Relaxed structures: F-43m BeTe(110) on F-43m GaN(110)

2 cells of BeTe(110) on 3 of GaN(110), with [001] along [1-1-2]; the film is strained by −2.4% and −2.4% in the plane and +1.5% along its normal. The learned potential PET-MAD placed the film on the substrate, for up to three pairs of terminations. DFT then relaxed up to 6 Å on each side of the interface, with the rest of the substrate held and the rest of the film rigid, and the same atoms of each slab alone.

The interface (20 Be, 36 Ga, 36 N and 20 Te atoms), relaxed in r2SCAN+rVV10:
112
Lattice="3.1795 4.4965 0 -6.359 4.4965 0 0 0 51.2" pbc="T T F"
N -3.177 3.362 6.718
N 0.003 3.362 6.718
N -3.177 7.858 6.718
Ga -1.588 2.466 6.946
Ga 1.592 2.466 6.946
Ga -1.588 6.962 6.946
Ga 0.002 0.015 8.276
Ga -3.177 4.512 8.276
Ga 0.002 4.512 8.276
N -4.768 5.612 8.316
N -1.588 5.612 8.316
N 1.591 5.612 8.316
Ga -1.589 2.258 9.928
Ga 1.591 2.258 9.928
N -3.179 3.382 9.901
N 0.001 3.382 9.901
Ga -1.589 6.754 9.928
N -3.179 7.878 9.901
Ga 0 0 11.494
N -1.59 1.124 11.494
Ga -3.179 4.497 11.494
Ga 0 4.497 11.494
N -4.769 5.621 11.494
N -1.59 5.621 11.494
Ga -1.59 2.248 13.083
Ga 1.59 2.248 13.083
N -3.179 3.372 13.083
N 0 3.372 13.083
Ga -1.59 6.745 13.083
N -3.179 7.869 13.083
Ga 0 0 14.673
N -1.59 1.124 14.673
Ga -3.179 4.497 14.673
Ga 0 4.497 14.673
N -4.769 5.621 14.673
N -1.59 5.621 14.673
Ga -1.59 2.248 16.263
Ga 1.59 2.248 16.263
N -3.179 3.372 16.263
N 0 3.372 16.263
Ga -1.59 6.745 16.263
N -3.179 7.869 16.263
Ga 0 0 17.853
N -1.59 1.124 17.853
Ga -3.179 4.497 17.853
Ga 0 4.497 17.853
N -4.769 5.621 17.853
N -1.59 5.621 17.853
Ga -1.586 2.247 19.427
Ga 1.589 2.257 19.437
N -3.179 3.367 19.438
N -0.003 3.37 19.424
Ga -1.592 6.745 19.441
N -3.176 7.874 19.449
Ga -6.347 4.509 21.032
Ga -3.185 4.501 21.008
Ga -0.008 4.494 21.015
N -4.754 5.63 21.032
N -1.598 5.623 21.031
N 1.583 5.608 21.004
N -0.005 3.329 22.53
Ga -1.609 2.267 22.555
Ga 1.61 2.286 22.605
N -3.212 3.378 22.607
Ga -1.578 6.709 22.647
N -3.15 7.905 22.658
Ga -3.174 4.55 24.147
N 1.531 5.622 24.127
Ga 0.03 0.141 24.186
N -1.514 5.461 24.17
Ga 0.102 4.18 24.323
N -4.729 5.731 24.289
Be 1.313 2.432 25.425
Be -1.346 6.266 25.511
Te -2.234 2.34 25.776
Te -2.9 7.784 26.379
Te 0.535 2.212 28.152
Te -2.654 4.522 28.15
Be -5.074 4.461 28.314
Be -1.79 2.316 28.409
Be 1.31 3.257 30.206
Be -1.894 5.516 30.242
Te 0.503 5.527 30.217
Te -2.659 7.785 30.264
Be -1.884 2.143 32.252
Te 0.516 2.167 32.251
Be -5.064 4.392 32.252
Te -2.664 4.415 32.251
Be 1.295 3.268 34.277
Be -1.884 5.516 34.277
Te 0.516 5.539 34.276
Te -2.664 7.787 34.276
Be -1.884 2.143 36.302
Te 0.516 2.167 36.301
Be -5.064 4.392 36.302
Te -2.664 4.415 36.301
Be 1.295 3.268 38.327
Be -1.884 5.516 38.327
Te 0.516 5.539 38.326
Te -2.664 7.787 38.326
Be -1.879 2.157 40.318
Be -5.058 4.405 40.318
Te 0.522 2.18 40.355
Te -2.657 4.428 40.355
Te 0.517 5.546 42.329
Te -2.663 7.794 42.329
Be 1.285 3.261 42.436
Be -1.895 5.509 42.436
Be -1.64 2.494 43.898
Be -4.82 4.743 43.898
Te 0.594 2.282 44.567
Te -2.585 4.53 44.567

The strained slab of F-43m BeTe(110) alone (20 Be and 20 Te atoms), relaxed in r2SCAN+rVV10:
40
Lattice="3.1795 4.4965 0 -6.359 4.4965 0 0 0 32" pbc="T T F"
Te 0.612 5.675 6.722
Te -2.568 7.923 6.721
Be 1.556 3.638 7.393
Be -1.623 5.887 7.392
Be -1.877 2.157 8.852
Be -5.057 4.404 8.853
Te 0.536 2.193 8.958
Te -2.644 4.443 8.957
Te 0.54 5.57 10.933
Te -2.641 7.818 10.934
Be 1.316 3.297 10.97
Be -1.863 5.545 10.97
Be -1.87 2.164 12.963
Te 0.53 2.187 12.962
Be -5.05 4.412 12.963
Te -2.65 4.436 12.962
Be 1.309 3.288 14.988
Be -1.87 5.536 14.988
Te 0.53 5.56 14.988
Te -2.649 7.808 14.988
Be -1.87 2.164 17.013
Te 0.53 2.187 17.013
Be -5.05 4.412 17.013
Te -2.65 4.436 17.013
Be 1.309 3.288 19.038
Be -1.87 5.536 19.038
Te 0.53 5.56 19.038
Te -2.649 7.808 19.038
Be -1.865 2.177 21.029
Be -5.044 4.425 21.029
Te 0.537 2.2 21.066
Te -2.643 4.448 21.066
Te 0.531 5.566 23.041
Te -2.649 7.814 23.041
Be 1.299 3.281 23.147
Be -1.881 5.529 23.147
Be -1.626 2.515 24.61
Be -4.805 4.763 24.61
Te 0.608 2.302 25.279
Te -2.571 4.551 25.279
